Relaxed structures from a DFT study of these cases:
- a Si dangling bond (backed by two Ge and one O) with As in place of the Si near the interface of HfO2/SiO2 on Si0.75Ge0.25(001) strained to Si
- a Si dangling bond (backed by two Ge and one O) near the interface of HfO2/SiO2 on Si0.75Ge0.25(001) strained to Si

They can include metastable forms and reference structures, such as a clean host or a free molecule. Learned potentials proposed many of the starting structures, and made any amorphous part.

A periodic cell (AsGe22H3Hf33O130Si99, charge +1, net moment 1 μB), relaxed in r2SCAN:
288
Lattice="10.8885 0 0 0 10.8885 0 1.0626 -0.3853 38.1647" pbc="T T T"
As 4.231 9.544 0.029
O 2.855 2.757 0.109
Si 4.053 3.865 0.211
O 8.298 8.152 0.159
Si 9.476 9.274 0.19
Si 1.61 1.731 0.317
Si 2.024 7.092 0.271
Si 7.192 6.991 0.391
Si 7.51 1.809 0.468
Si 9.155 3.579 0.471
Si 0.248 8.135 1.49
Ge 2.856 0.026 1.55
Si 8.519 0.061 1.631
Si 5.687 2.782 1.605
Si 3.071 5.519 1.625
Ge 5.554 8.198 1.625
Ge 8.302 5.392 1.73
Ge 0.074 2.748 1.761
Si 4.304 1.382 2.926
Si 9.809 6.794 2.945
Ge 7.012 9.625 2.949
Ge 1.557 4.221 2.974
Si 1.522 9.508 2.961
Si 6.919 4.097 3.131
Si 4.318 6.812 3.107
Si 9.766 1.299 3.172
Ge 8.398 8.165 4.34
Si 5.615 0.048 4.378
Ge 2.932 2.744 4.351
Si 8.346 2.72 4.431
Si 0.196 5.508 4.431
Si 2.905 8.202 4.38
Si 0.265 -0.041 4.46
Si 5.651 5.483 4.507
Si 1.589 1.372 5.794
Si 6.979 1.371 5.751
Si 4.261 4.111 5.774
Si 9.734 4.099 5.778
Si 1.562 6.85 5.752
Si 7.041 6.837 5.816
Si 9.743 9.523 5.76
Si 4.285 9.553 5.764
Ge 8.358 0.003 7.141
Ge 5.611 2.722 7.149
Si 2.965 0.048 7.166
Si 0.211 2.735 7.16
Ge 2.905 5.48 7.167
Si 8.408 5.477 7.171
Si 5.657 8.2 7.166
Ge 11.064 8.15 7.173
Si 9.736 1.373 8.522
Si 1.542 4.104 8.55
Ge 6.998 4.125 8.538
Si 4.317 6.822 8.54
Ge 1.568 9.57 8.536
Si 4.291 1.374 8.585
Si 9.719 6.802 8.599
Si 7.008 9.537 8.562
Si 5.689 0.031 9.938
Si 11.033 0.003 9.919
Si 2.946 2.794 9.909
Ge 8.356 2.7 9.959
Si 11.093 5.449 9.953
Si 5.629 5.47 9.954
Ge 2.959 8.177 9.961
Si 8.358 8.184 9.95
Si 1.552 1.394 11.136
Si 9.7 4.115 11.287
Si 1.559 6.807 11.328
Si 6.983 6.83 11.293
Si 4.372 9.56 11.288
Si 6.997 1.343 11.402
Si 4.306 4.113 11.364
Si 9.691 9.543 11.357
Ge 2.953 0.103 12.525
Ge 11.055 2.656 12.562
Si 2.972 5.533 12.712
Ge 8.329 5.47 12.713
Si 11.091 8.177 12.69
Si 8.331 -0.027 12.808
Si 5.658 2.731 12.774
Ge 5.68 8.19 12.765
Ge 1.558 4.075 13.893
Si 1.64 9.589 13.882
Si 4.283 1.329 14.086
Si 9.763 1.313 14.072
Si 9.741 6.846 14.087
Si 6.978 4.097 14.175
Si 4.229 6.91 14.193
Ge 7.03 9.523 14.361
Si 2.633 2.503 15.248
Si 0.539 0.168 15.316
Si 8.706 2.958 15.342
Si 10.916 5.21 15.254
Si 3.248 8.766 15.371
Si 5.05 10.419 15.418
Si 5.829 5.754 15.468
Si 8.252 7.828 15.645
O 1.56 1.372 15.739
O 9.814 4.094 15.798
O 7.058 6.747 15.881
H 0.8 5.821 16.354
O 3.058 3.304 16.586
O 8.173 2.177 16.669
O 11.182 10.232 16.711
H 5.295 -0.037 16.823
O 2.462 8.638 16.83
O 5.1 5.414 16.88
O 8.897 8.067 17.131
Si 1.266 9.352 17.699
O 6.472 3.552 18.018
Si 2.587 3.372 18.139
Si 7.85 2.71 18.172
O 1.062 3.968 18.233
O 10.027 5.896 18.155
Si 5.311 4.647 18.286
Si 9.78 7.482 18.379
O 11.212 8.236 18.386
O 9.222 3.458 18.649
O 2.678 1.889 18.741
O 3.824 4.21 18.799
Si 10.497 4.479 18.821
O 1.958 10.259 18.838
O 7.424 1.501 19.127
O 5.954 5.567 19.449
Si 2.063 0.749 19.695
O 8.993 7.724 19.797
O 0.56 1.269 20.049
O 6.658 10.063 20.138
Si 7.522 0.539 20.415
O 10.724 4.73 20.385
O 9.121 0.257 20.58
O 2.928 0.559 21.036
Si 6.389 5.182 20.969
Si 10.38 1.025 21.214
O 7.831 4.519 21.227
Si 9.192 7.984 21.394
Hf 5.993 8.796 21.479
O 5.282 4.149 21.589
O 6.387 6.655 21.666
O 10.369 8.944 21.731
O 7.072 1.202 21.807
O 3.249 5.745 21.818
Hf 9.711 4.454 21.999
O 4.143 8.218 22.031
O 10.023 2.41 22.055
O 9.316 6.573 22.241
O 7.855 8.57 22.219
O 2.853 3.127 22.32
Si 3.887 4.354 22.349
O 1.545 7.684 22.305
O 11.028 0.269 22.494
Si 3.01 7.173 22.525
O 5.381 10.273 22.736
Hf 3.149 1.022 22.953
O 11.29 4.805 23.303
Hf 0.689 9.221 23.28
O 2.578 9.943 23.445
Hf 7.577 6.632 23.498
Hf 6.575 0.839 23.698
O 4.901 1.951 23.744
O 1.585 1.801 23.887
O 3.837 4.589 24.006
O 6.467 5 23.974
Hf 10.43 1.526 24.118
O 8.857 4.853 24.105
O 8.404 1.972 24.163
O 3.343 7.197 24.2
O 5.874 7.608 24.195
Hf 1.843 3.816 24.33
Hf 4.431 9.184 24.287
O 11.459 7.815 24.814
Hf 10.427 6.02 24.893
O 8.73 7.442 24.947
O 10.633 10.588 24.89
O 6.215 10.136 25.049
Hf 5.034 5.912 25.139
O 3.71 0.326 25.21
Hf 7.498 3.596 25.169
O 10.995 3.063 25.413
O 1.377 5.467 25.624
O 6.578 1.659 25.706
Hf 4.539 2.189 25.88
O 2.712 2.998 26.054
O 5.583 4.001 26.084
Hf 2.151 7.304 26.165
O 3.711 8.76 26.187
O 6.697 6.258 26.477
O 3.756 6.012 26.664
O 8.599 9.755 26.679
O 9.786 5.979 26.767
Hf 6.814 -0.261 26.915
Hf 8.294 7.573 26.942
Hf 10.517 10.407 26.944
O 1.45 0.763 27.006
O 1.274 9.106 27.023
O 7.991 3.742 27.062
Hf 3.014 10.462 27.058
O 9.919 1.44 27.185
Hf 0.933 2.703 27.31
O 4.685 0.875 27.508
O 6.492 8.797 27.712
Hf 6.504 4.901 28.045
O 1.935 6.886 28.226
O 9.968 7.928 28.178
O 7.261 1.116 28.347
O 10.384 3.898 28.36
Hf 8.871 2.479 28.53
O 2.237 3.774 28.475
O 4.899 3.65 28.605
Hf 3.372 5.457 28.646
O 8.018 6.156 28.705
Hf 9.95 5.839 28.905
O 5.218 6.371 29.003
O 2.763 9.704 29.018
O 10.614 10.319 29.029
Hf 0.828 8.497 29.13
Hf 5.592 1.864 29.354
O 0.918 1.852 29.506
Hf 5.764 8.309 29.541
O 7.292 3.453 29.558
O 5.402 10.463 29.809
O 3.725 1.49 30.055
O 11.061 6.923 30.274
O 9.268 1.862 30.429
Hf 2.352 2.952 30.354
O 2.898 5.098 30.536
O 7.381 8.189 30.522
Hf 10.893 0.474 30.737
Hf 3.6 10.343 30.668
O 9.531 4.646 30.897
O 4.397 8.45 31.041
O 0.918 9.347 31.04
O 5.849 2.482 31.393
Hf 7.923 3.224 31.543
O 1.943 0.842 31.759
O 1.052 3.672 31.811
Si 10.572 4.486 32.112
Si 7.706 8.392 32.09
O 3.499 3.366 32.225
O 7.069 4.91 32.225
Hf 11.158 7.85 32.285
O 9.877 0.076 32.434
O 2.386 7.196 32.414
O 9.165 7.832 32.368
O 7.453 9.939 32.464
Hf 2.508 5.169 32.608
Si 4.828 2.584 32.664
O 7.804 1.695 32.796
O 11.227 5.797 32.781
O 6.494 7.576 32.906
O 3.212 9.823 32.854
Si 8.403 0.231 33.071
Si 2.746 0.46 33.142
O 4.257 1.107 33.055
O 4.718 5.926 33.092
Hf 4.052 7.937 33.102
O 9.756 3.568 33.217
Si 6.367 5.923 33.233
O 5.436 3.307 33.999
O 11.203 8.7 34.087
O 1.922 0.765 34.464
O 2.432 5.172 34.579
O 8.259 0.042 34.7
O 7.18 5.823 34.651
Si 9.973 3.416 34.871
O 3.416 7.591 34.968
O 11.5 2.868 35.225
O 8.788 2.485 35.428
O 9.629 4.891 35.427
O 9.261 7.45 35.405
O 3.483 2.53 35.497
Si 5.109 2.782 35.518
Si 10.762 8.115 35.51
Si 1.951 1.947 35.577
Si 8.483 6.043 35.6
Si 2.442 6.43 35.588
Si 7.798 1.219 35.699
O 6.187 1.552 35.669
O 11.825 6.961 35.9
O 5.441 3.777 36.779
O 10.806 9.195 36.766
O 1.86 1.255 37.048
O 2.864 5.861 37.065
O 7.864 5.977 37.109
O 8.111 0.751 37.213
H 10.733 3.65 37.334
O 3.975 7.974 37.938

A periodic cell (AsGe22H3Hf33O130Si99, charge +2), relaxed in r2SCAN:
288
Lattice="10.8885 0 0 0 10.8885 0 1.0626 -0.3853 38.1647" pbc="T T T"
As 4.232 9.546 0.011
O 2.857 2.762 0.131
Si 4.053 3.87 0.197
O 8.303 8.154 0.181
Si 9.478 9.278 0.175
Si 1.608 1.737 0.307
Si 2.024 7.09 0.254
Si 7.513 1.813 0.45
Si 7.194 6.991 0.379
Si 9.161 3.584 0.455
Ge 2.861 0.029 1.547
Si 0.253 8.14 1.488
Si 8.52 0.068 1.629
Si 5.693 2.788 1.602
Si 3.07 5.522 1.626
Ge 5.555 8.206 1.62
Ge 8.307 5.391 1.727
Ge 0.071 2.753 1.763
Si 4.309 1.386 2.914
Si 9.813 6.796 2.931
Ge 7.015 9.629 2.938
Ge 1.558 4.223 2.966
Si 1.525 9.513 2.955
Si 6.921 4.1 3.127
Si 4.319 6.818 3.098
Si 9.764 1.304 3.169
Ge 8.4 8.168 4.34
Si 5.617 0.052 4.38
Ge 2.936 2.745 4.354
Si 8.347 2.724 4.434
Si 0.194 5.508 4.434
Si 2.907 8.207 4.379
Si 0.267 -0.038 4.458
Si 5.651 5.488 4.504
Si 6.98 1.373 5.749
Si 1.563 6.852 5.745
Si 1.589 1.375 5.791
Si 4.263 4.116 5.769
Si 9.734 4.102 5.778
Si 7.041 6.84 5.811
Si 9.745 9.526 5.755
Si 4.285 9.557 5.762
Ge 8.358 0.003 7.146
Si 2.966 0.05 7.169
Si 0.213 2.738 7.163
Ge 5.612 2.725 7.155
Ge 2.905 5.481 7.172
Si 8.406 5.481 7.174
Si 5.659 8.204 7.168
Ge 11.065 8.153 7.177
Si 9.737 1.375 8.519
Ge 7 4.128 8.539
Si 4.319 6.825 8.537
Ge 1.57 9.573 8.535
Si 4.29 1.376 8.586
Si 1.543 4.106 8.552
Si 9.719 6.805 8.598
Si 7.007 9.538 8.563
Si 5.689 0.033 9.944
Si 11.032 0.004 9.927
Si 2.946 2.795 9.916
Ge 8.357 2.701 9.969
Si 5.629 5.472 9.964
Si 11.094 5.453 9.957
Ge 2.96 8.178 9.968
Si 8.358 8.185 9.956
Si 1.552 1.393 11.137
Si 9.702 4.119 11.288
Si 1.559 6.809 11.33
Si 6.985 6.831 11.296
Si 4.375 9.559 11.289
Si 6.997 1.343 11.407
Si 4.306 4.113 11.369
Si 9.69 9.544 11.361
Ge 2.951 0.102 12.539
Ge 11.056 2.656 12.576
Si 2.971 5.535 12.719
Ge 8.328 5.469 12.729
Si 11.09 8.177 12.697
Si 8.33 -0.028 12.816
Si 5.658 2.733 12.784
Ge 5.682 8.191 12.778
Ge 1.556 4.081 13.898
Si 1.639 9.585 13.887
Si 4.284 1.33 14.093
Si 9.763 1.31 14.075
Si 9.743 6.845 14.093
Si 6.978 4.095 14.184
Si 4.226 6.913 14.197
Ge 7.03 9.525 14.369
Si 0.537 0.163 15.33
Si 2.629 2.507 15.261
Si 10.92 5.212 15.273
Si 8.707 2.953 15.359
Si 3.245 8.766 15.385
Si 5.052 10.425 15.432
Si 5.825 5.754 15.484
O 1.555 1.373 15.732
Si 8.255 7.827 15.661
O 9.816 4.091 15.793
O 7.058 6.747 15.872
H 0.808 5.823 16.367
O 3.053 3.31 16.59
O 8.175 2.167 16.675
O 11.183 10.223 16.714
H 5.305 -0.031 16.834
O 2.458 8.633 16.834
O 5.091 5.422 16.887
O 8.9 8.066 17.136
Si 1.265 9.347 17.715
O 6.473 3.558 17.991
O 10.025 5.891 18.145
Si 7.844 2.709 18.181
Si 2.583 3.372 18.151
O 1.058 3.968 18.23
Si 5.312 4.646 18.294
Si 9.779 7.474 18.393
O 11.212 8.227 18.388
O 9.22 3.456 18.642
O 2.675 1.883 18.733
O 3.825 4.207 18.8
Si 10.494 4.478 18.829
O 1.961 10.259 18.839
O 7.403 1.508 19.132
O 5.961 5.562 19.448
Si 2.064 0.75 19.704
O 8.987 7.716 19.799
O 0.562 1.268 20.047
O 6.657 10.061 20.134
Si 7.517 0.536 20.417
O 10.722 4.735 20.387
O 9.12 0.264 20.56
O 2.933 0.558 21.037
Si 6.392 5.182 20.975
Si 10.376 1.026 21.211
O 7.834 4.515 21.22
Si 9.19 7.985 21.398
Hf 5.992 8.798 21.485
O 5.283 4.149 21.586
O 6.392 6.657 21.664
O 10.373 8.943 21.716
O 7.076 1.196 21.81
O 3.249 5.742 21.814
O 10.021 2.411 22.048
Hf 9.709 4.453 22.008
O 4.142 8.215 22.021
O 9.315 6.573 22.242
O 7.857 8.575 22.221
O 2.856 3.124 22.318
Si 3.888 4.352 22.348
O 1.545 7.683 22.299
O 11.018 0.266 22.49
Si 3.009 7.171 22.52
O 5.374 10.277 22.737
Hf 3.153 1.021 22.959
O 11.291 4.805 23.3
Hf 0.688 9.219 23.275
O 2.575 9.941 23.442
Hf 7.577 6.636 23.503
Hf 6.575 0.838 23.703
O 4.904 1.954 23.747
O 1.583 1.799 23.882
O 3.836 4.589 24.004
O 6.467 5.002 23.97
Hf 10.428 1.524 24.117
O 8.857 4.852 24.102
O 8.403 1.973 24.161
O 3.343 7.197 24.196
O 5.873 7.611 24.19
Hf 1.843 3.815 24.328
Hf 4.427 9.184 24.287
O 11.459 7.813 24.81
Hf 10.428 6.019 24.893
O 8.732 7.443 24.948
O 10.633 10.586 24.888
O 6.213 10.134 25.05
Hf 5.033 5.913 25.136
O 3.708 0.326 25.205
Hf 7.497 3.595 25.167
O 10.995 3.063 25.409
O 1.377 5.465 25.623
O 6.579 1.658 25.708
Hf 4.539 2.191 25.882
O 2.711 2.997 26.052
O 5.583 4.001 26.081
Hf 2.15 7.304 26.162
O 3.709 8.76 26.185
O 6.697 6.257 26.473
O 3.755 6.012 26.662
O 8.598 9.754 26.678
O 9.785 5.976 26.765
Hf 6.814 -0.265 26.915
Hf 8.293 7.573 26.941
Hf 10.515 10.407 26.939
O 1.448 0.763 27.005
O 1.272 9.104 27.02
O 7.99 3.74 27.06
Hf 3.011 10.462 27.054
O 9.918 1.44 27.181
Hf 0.93 2.703 27.305
O 4.682 0.874 27.507
O 6.494 8.792 27.71
Hf 6.502 4.9 28.041
O 1.931 6.883 28.223
O 9.967 7.925 28.177
O 7.26 1.112 28.348
O 10.382 3.895 28.36
Hf 8.868 2.477 28.525
O 2.234 3.771 28.474
O 4.897 3.645 28.6
Hf 3.369 5.455 28.64
O 8.016 6.152 28.703
Hf 9.948 5.837 28.9
O 5.215 6.367 29.001
O 2.761 9.699 29.013
O 10.612 10.317 29.027
Hf 0.827 8.496 29.124
Hf 5.589 1.861 29.348
O 0.916 1.849 29.508
Hf 5.765 8.305 29.537
O 7.288 3.45 29.555
O 5.397 10.454 29.803
O 3.725 1.485 30.058
Hf 2.351 2.948 30.349
O 11.057 6.923 30.275
O 9.263 1.859 30.429
O 2.896 5.098 30.534
O 7.381 8.187 30.521
Hf 10.89 0.472 30.732
Hf 3.596 10.337 30.661
O 9.528 4.642 30.9
O 4.396 8.444 31.041
O 0.921 9.345 31.037
O 5.851 2.474 31.393
Hf 7.921 3.219 31.535
O 1.942 0.84 31.761
O 1.053 3.671 31.81
Si 10.572 4.485 32.11
Si 7.704 8.393 32.088
O 3.499 3.365 32.224
O 7.071 4.906 32.227
Hf 11.155 7.847 32.271
O 9.877 0.073 32.434
O 2.384 7.196 32.415
O 9.163 7.835 32.375
O 7.449 9.941 32.463
Hf 2.507 5.168 32.596
Si 4.827 2.582 32.658
O 7.807 1.699 32.807
O 11.225 5.795 32.781
O 6.493 7.575 32.906
O 3.216 9.822 32.856
Si 8.403 0.23 33.066
Si 2.747 0.458 33.139
O 4.256 1.111 33.07
O 4.717 5.924 33.092
Hf 4.053 7.936 33.091
O 9.76 3.566 33.221
Si 6.366 5.922 33.227
O 5.435 3.308 33.996
O 11.211 8.694 34.083
O 1.925 0.763 34.466
O 2.427 5.167 34.576
O 8.26 0.037 34.699
O 7.179 5.823 34.651
Si 9.974 3.414 34.866
O 3.42 7.591 34.971
O 11.5 2.869 35.236
O 8.796 2.483 35.443
O 9.63 4.887 35.436
O 9.265 7.448 35.415
O 3.484 2.53 35.513
Si 5.109 2.782 35.507
Si 10.768 8.11 35.499
Si 1.951 1.949 35.569
Si 8.485 6.04 35.589
Si 2.444 6.429 35.574
Si 7.799 1.218 35.688
O 6.189 1.556 35.676
O 11.832 6.965 35.917
O 5.441 3.779 36.775
O 10.805 9.197 36.761
O 1.858 1.259 37.049
O 2.87 5.855 37.059
O 7.865 5.978 37.107
O 8.104 0.745 37.211
H 10.757 3.67 37.332
O 3.979 7.974 37.948

A periodic cell (AsGe22H3Hf33O130Si99), relaxed in HSE06:
288
Lattice="10.8885 0 0 0 10.8885 0 1.0626 -0.3853 38.1647" pbc="T T T"
O 2.854 2.744 0.114
As 4.22 9.539 0.06
Si 4.048 3.852 0.239
O 8.29 8.15 0.164
Si 9.472 9.265 0.218
Si 1.614 1.717 0.343
Si 2.018 7.097 0.296
Si 7.184 6.995 0.415
Si 7.5 1.802 0.505
Si 9.136 3.565 0.507
Si 0.239 8.127 1.506
Ge 2.852 0.017 1.572
Si 8.513 0.05 1.645
Si 5.676 2.774 1.626
Si 3.066 5.515 1.63
Ge 5.543 8.193 1.64
Ge 8.29 5.392 1.745
Ge 0.07 2.738 1.77
Si 4.299 1.374 2.952
Ge 1.55 4.218 2.987
Si 9.802 6.788 2.966
Si 1.513 9.5 2.98
Ge 7.005 9.62 2.968
Si 6.909 4.091 3.147
Si 4.311 6.801 3.123
Si 9.761 1.29 3.185
Ge 8.39 8.158 4.343
Si 5.609 0.042 4.385
Ge 2.922 2.741 4.351
Si 8.341 2.713 4.431
Si 0.192 5.503 4.434
Si 2.899 8.193 4.385
Si 5.645 5.477 4.518
Si 0.258 10.841 4.47
Si 1.583 1.369 5.801
Si 6.972 1.368 5.757
Si 4.25 4.106 5.781
Si 9.729 4.094 5.781
Si 1.553 6.846 5.76
Si 7.035 6.832 5.826
Si 4.279 9.547 5.772
Si 9.733 9.518 5.768
Ge 8.352 0.003 7.134
Ge 5.604 2.718 7.141
Si 2.96 0.045 7.162
Si 0.204 2.731 7.156
Ge 2.897 5.479 7.161
Si 8.404 5.473 7.168
Ge 11.057 8.145 7.168
Si 5.65 8.195 7.165
Si 9.732 1.37 8.522
Si 1.535 4.102 8.546
Ge 6.991 4.121 8.536
Si 4.31 6.819 8.541
Ge 1.561 9.568 8.535
Si 4.285 1.371 8.584
Si 9.715 6.797 8.599
Si 7.002 9.536 8.558
Si 5.684 0.028 9.927
Si 11.028 0.001 9.904
Ge 8.351 2.699 9.943
Si 2.94 2.793 9.896
Si 11.089 5.446 9.944
Si 5.623 5.469 9.938
Ge 2.955 8.176 9.949
Si 8.352 8.183 9.937
Si 1.544 1.395 11.122
Si 4.301 4.114 11.349
Si 9.695 4.114 11.278
Si 1.554 6.805 11.32
Si 6.975 6.83 11.277
Si 9.688 9.543 11.344
Si 4.368 9.562 11.281
Si 6.993 1.341 11.391
Ge 2.951 0.107 12.498
Ge 11.047 2.655 12.537
Si 2.973 5.537 12.694
Ge 8.324 5.476 12.681
Ge 5.676 8.188 12.742
Si 11.087 8.178 12.67
Si 8.329 -0.027 12.788
Si 5.65 2.73 12.752
Ge 1.557 4.073 13.871
Si 1.638 9.591 13.861
Si 4.279 1.33 14.066
Si 9.758 1.314 14.056
Si 6.974 4.102 14.145
Si 9.733 6.849 14.066
Si 4.232 6.909 14.181
Ge 7.029 9.518 14.34
Si 2.631 2.5 15.22
Si 10.903 5.207 15.214
Si 0.539 0.173 15.283
Si 8.696 2.964 15.306
Si 3.252 8.769 15.337
Si 5.838 5.754 15.441
Si 5.046 10.414 15.382
Si 8.247 7.829 15.621
O 1.558 1.373 15.714
O 9.799 4.099 15.769
O 7.059 6.747 15.873
H 0.772 5.81 16.328
O 8.159 2.199 16.646
O 3.048 3.294 16.57
O 11.189 10.246 16.69
H 5.284 -0.047 16.791
O 2.473 8.655 16.809
O 5.126 5.394 16.862
O 8.895 8.065 17.116
Si 1.275 9.366 17.663
Si 7.857 2.712 18.149
Si 2.582 3.38 18.113
O 6.465 3.533 18.056
O 1.064 3.982 18.23
O 10.041 5.914 18.165
Si 5.311 4.641 18.27
Si 9.79 7.501 18.355
O 11.219 8.255 18.36
O 9.219 3.475 18.627
O 2.662 1.906 18.742
O 3.821 4.214 18.775
Si 10.497 4.488 18.803
O 1.959 10.267 18.82
O 7.471 1.492 19.11
O 5.941 5.562 19.445
Si 2.053 0.753 19.674
O 9.02 7.749 19.788
O 11.437 1.254 20.045
O 6.657 10.073 20.129
Si 7.524 0.544 20.403
O 10.707 4.712 20.376
O 9.114 0.248 20.612
O 2.915 0.575 21.021
Si 6.373 5.183 20.961
Si 10.38 1.022 21.216
O 7.812 4.528 21.245
Si 9.191 7.982 21.385
Hf 5.99 8.793 21.453
O 5.266 4.162 21.593
O 6.367 6.655 21.661
O 7.055 1.211 21.789
O 3.237 5.761 21.831
O 10.35 8.94 21.781
Hf 9.702 4.456 21.987
O 4.147 8.227 22.042
O 10.025 2.406 22.058
O 9.307 6.567 22.227
O 7.842 8.552 22.197
O 2.843 3.148 22.33
O 1.552 7.707 22.312
Si 3.876 4.37 22.354
O 11.037 0.274 22.496
Si 3.01 7.19 22.534
O 5.409 10.254 22.734
Hf 3.127 1.035 22.931
O 11.268 4.801 23.309
Hf 0.694 9.234 23.293
O 2.59 9.959 23.443
Hf 7.567 6.63 23.485
Hf 6.571 0.846 23.68
O 4.881 1.932 23.731
O 1.578 1.819 23.88
O 3.832 4.6 24.009
O 6.461 5.005 23.987
Hf 10.429 1.541 24.111
O 8.845 4.861 24.105
O 8.398 1.98 24.161
O 3.342 7.21 24.206
O 5.872 7.604 24.208
Hf 1.835 3.828 24.336
Hf 4.438 9.192 24.287
O 11.454 7.826 24.822
Hf 10.417 6.03 24.889
O 8.719 7.434 24.942
O 10.636 10.61 24.896
O 6.215 10.152 25.051
O 3.706 0.327 25.23
Hf 7.49 3.604 25.176
Hf 5.034 5.914 25.152
O 10.998 3.06 25.42
O 1.368 5.481 25.614
O 6.566 1.674 25.683
Hf 4.529 2.183 25.866
O 2.706 3.003 26.051
O 5.576 4.003 26.093
Hf 2.149 7.312 26.172
O 3.702 8.77 26.186
O 6.692 6.263 26.49
O 3.746 6.021 26.67
O 8.605 9.761 26.68
O 9.781 5.992 26.765
Hf 6.822 -0.25 26.912
Hf 8.296 7.574 26.942
O 1.454 0.768 27.02
O 1.276 9.115 27.034
Hf 10.524 10.422 26.95
O 7.979 3.747 27.071
Hf 3.015 10.465 27.073
O 9.926 1.45 27.204
Hf 0.933 2.705 27.321
O 4.687 0.894 27.508
O 6.501 8.819 27.721
Hf 6.505 4.912 28.059
O 1.935 6.894 28.228
O 9.97 7.926 28.182
O 7.256 1.134 28.339
O 10.381 3.908 28.362
Hf 8.868 2.491 28.54
O 2.237 3.778 28.481
O 4.904 3.676 28.632
Hf 3.373 5.462 28.655
O 8.021 6.166 28.707
Hf 9.953 5.852 28.907
O 5.213 6.392 29.006
O 2.767 9.71 29.035
O 10.618 10.321 29.03
Hf 0.827 8.503 29.138
Hf 5.591 1.875 29.362
O 0.917 1.862 29.521
O 7.294 3.458 29.57
Hf 5.767 8.329 29.551
O 5.402 10.479 29.808
O 3.727 1.502 30.059
O 11.06 6.928 30.273
O 9.262 1.86 30.427
Hf 2.353 2.963 30.364
O 2.889 5.097 30.537
O 7.379 8.21 30.535
Hf 10.89 0.476 30.743
Hf 3.607 10.36 30.683
O 9.543 4.634 30.921
O 0.899 9.348 31.045
O 4.413 8.476 31.055
O 5.854 2.483 31.406
Hf 7.927 3.229 31.559
O 1.944 0.836 31.762
O 1.065 3.675 31.829
Si 10.584 4.482 32.135
Si 7.715 8.4 32.1
O 3.512 3.379 32.221
O 7.074 4.911 32.245
Hf 11.163 7.853 32.304
O 9.881 0.088 32.439
O 2.4 7.203 32.419
O 9.174 7.838 32.359
O 7.468 9.943 32.483
Hf 2.519 5.178 32.622
Si 4.83 2.588 32.674
O 7.817 1.697 32.797
O 11.243 5.8 32.778
O 6.51 7.58 32.914
O 3.214 9.831 32.858
O 4.249 1.11 33.04
Si 8.413 0.237 33.089
O 4.735 5.943 33.103
Hf 4.06 7.944 33.121
Si 2.742 0.463 33.15
O 9.779 3.572 33.246
Si 6.382 5.931 33.251
O 5.427 3.298 34.014
O 11.189 8.698 34.1
O 1.92 0.772 34.466
O 2.449 5.195 34.583
O 8.267 0.051 34.711
O 7.192 5.833 34.663
Si 9.986 3.414 34.904
O 3.426 7.602 34.973
O 11.512 2.866 35.25
O 8.8 2.478 35.433
O 9.626 4.886 35.449
O 9.271 7.441 35.413
O 3.488 2.514 35.499
Si 5.111 2.771 35.54
Si 10.764 8.117 35.533
Si 1.958 1.935 35.603
Si 8.488 6.043 35.629
Si 2.456 6.443 35.606
Si 7.807 1.22 35.722
O 6.198 1.549 35.664
O 11.837 6.968 35.891
O 5.441 3.756 36.798
O 10.809 9.184 36.787
O 1.877 1.232 37.058
O 2.868 5.877 37.075
O 7.861 5.985 37.124
O 8.111 0.763 37.232
H 10.689 3.615 37.352
O 3.958 7.982 37.959
